Relaxed structures from a DFT study of Ge on In's site next to N on O's site in In2O3 (Ia-3); on the In site with 6 O at 2.18 Å

They can include metastable forms, forms that only their symmetry keeps from distorting, and reference structures, such as a clean host or a free molecule. Many lattices were held, and may come from another functional. Learned potentials proposed many of the starting structures, and made any amorphous part.

A supercell with the defect (1 Ge, 63 In, 1 N and 95 O atoms), relaxed in r2SCAN:
160
Lattice="0 -10.157 -10.157 0 -10.157 10.157 -10.157 0 10.157" pbc="T T T"
In -2.2 -10.16 -7.621
O -0.978 -11.578 -6.433
O -1.421 -8.81 -6.052
In -0.003 -15.225 -5.067
In -2.547 -12.356 -5.085
In -0.003 -10.157 -5.08
In 0 -5.079 -5.077
O -1.421 -13.876 -4.094
O -3.647 -8.822 -4.101
O -4.125 -11.585 -3.736
O -1.373 -11.101 -3.69
O -0.97 -6.517 -3.719
In -0.015 -12.645 -2.824
In -2.203 -15.245 -2.544
In -2.87 -10.18 -2.524
In -2.198 -5.09 -2.542
In -5.089 -12.705 -2.198
In -0.019 -7.649 -2.15
O -3.751 -14.274 -1.431
O -6.421 -11.122 -1.422
O -0.992 -13.861 -1.34
O -1.277 -9.337 -1.291
O -4.062 -8.741 -1.343
O -0.966 -3.677 -1.349
O -1.419 -16.591 -0.962
O -3.665 -11.512 -0.962
O -1.427 -6.463 -0.96
In 0 -15.229 0.006
In -2.52 -13.032 -0.023
In -7.618 -12.351 0.002
In -5.07 -10.158 -0.001
In -2.5 -8.005 0.025
In -0.001 -5.08 0
In -2.539 -2.886 -0.004
In 0.001 0 0
O -1.312 -11.423 0.817
O -3.652 -16.574 0.97
O -6.476 -8.812 0.968
O -3.637 -6.436 0.968
O -1.421 -1.345 0.961
O -0.801 -8.89 1.245
O -0.967 -18.89 1.343
O -4.1 -13.8 1.33
O -6.043 -11.574 1.34
O -4.118 -3.65 1.338
O -1.341 -14.214 1.432
O -8.81 -11.118 1.427
O -3.688 -9.194 1.425
O -6.418 -6.046 1.426
O -1.347 -4.112 1.415
In -5.067 -7.616 2.198
In -0.002 -2.537 2.195
In -2.877 -15.224 2.535
In -7.27 -10.154 2.546
In -2.15 -10.19 2.496
In -2.881 -5.077 2.539
In -5.075 -12.694 2.878
In -10.156 -7.613 2.883
In -5.104 -2.532 2.863
O -3.718 -11.123 3.634
O -1.333 -6.058 3.642
O -3.753 -0.971 3.642
O -4.105 -16.656 3.736
O -1.34 -16.196 3.654
O -6.421 -14.259 3.656
O -9.195 -13.812 3.736
O -0.961 -11.585 3.696
O -8.811 -9.18 3.668
O -6.042 -8.731 3.739
O -4.108 -6.501 3.736
O -6.419 -4.109 3.657
O -1.418 -8.815 4.049
O -3.655 -13.895 4.105
O -6.492 -11.498 4.107
O -8.732 -6.417 4.115
O -3.66 -3.735 4.102
In -2.539 -17.434 5.079
In -5.081 -15.234 5.077
In -7.627 -13.033 5.084
In -2.538 -12.354 5.064
In -5.081 -10.16 5.08
In -7.623 -7.964 5.095
In -2.534 -7.281 5.064
In -5.078 -5.078 5.08
In -7.619 -2.881 5.078
O -1.426 -13.894 6.043
O -8.746 -11.495 6.012
O -3.653 -8.82 6.035
O -6.499 -16.575 6.056
O -6.503 -6.422 6.05
O -6.044 -13.809 6.414
O -4.103 -11.584 6.412
O -0.972 -6.51 6.414
O -6.058 -3.66 6.42
O -6.417 -19.344 6.508
O -3.737 -16.206 6.499
O -8.824 -14.25 6.519
O -1.34 -11.124 6.477
O -6.448 -9.195 6.517
O -9.198 -8.723 6.466
O -3.739 -6.058 6.498
O -8.819 -4.118 6.507
In -5.067 -17.779 7.28
In -0.001 -12.7 7.271
In -5.086 -7.627 7.276
In -7.278 -15.226 7.619
In -2.88 -10.16 7.612
In -7.281 -5.091 7.623
In -8.017 -10.169 7.652
In -10.156 -17.773 7.965
In -5.08 -12.696 7.957
O -8.811 -16.203 8.742
O -3.734 -14.274 8.733
O -6.389 -11.106 8.699
O -1.337 -9.199 8.728
O -8.817 -6.077 8.743
O -6.038 -16.666 8.818
O -4.104 -8.736 8.808
O -6.063 -6.52 8.826
O -9.193 -1.427 8.813
N -9.319 -11.433 8.887
O -8.726 -18.972 9.196
O -6.511 -13.885 9.186
O -3.646 -11.503 9.186
O -6.514 -3.742 9.189
O -8.894 -8.833 9.39
In -7.693 -12.306 10.076
Ge -10.136 -10.199 10.114
In -5.085 -10.167 10.149
In -7.611 -17.429 10.159
In -5.081 -15.233 10.156
In -2.541 -7.967 10.153
In -7.642 -7.281 10.189
In -5.083 -5.081 10.157
O -8.725 -13.86 11.138
O -6.489 -8.806 11.116
O -8.738 -3.732 11.123
O -9.189 -16.644 11.503
O -6.127 -11.586 11.481
O -8.931 -10.948 11.515
O -9.208 -6.48 11.518
O -3.74 -9.197 11.573
O -6.428 -6.044 11.588
In -10.123 -12.66 12.317
In -5.073 -7.615 12.354
In -7.959 -15.224 12.699
In -7.297 -10.137 12.67
In -7.965 -5.071 12.709
In -10.135 -7.643 13.02
O -8.803 -9.186 13.834
O -9.19 -13.795 13.89
O -6.048 -8.729 13.889
O -6.523 -11.489 14.25
O -8.734 -6.421 14.275
In -10.154 -10.156 15.227
In -5.083 -10.158 15.232
In -7.612 -7.954 15.244
O -8.737 -11.5 16.203
O -9.193 -8.736 16.582
In -7.963 -10.157 17.775
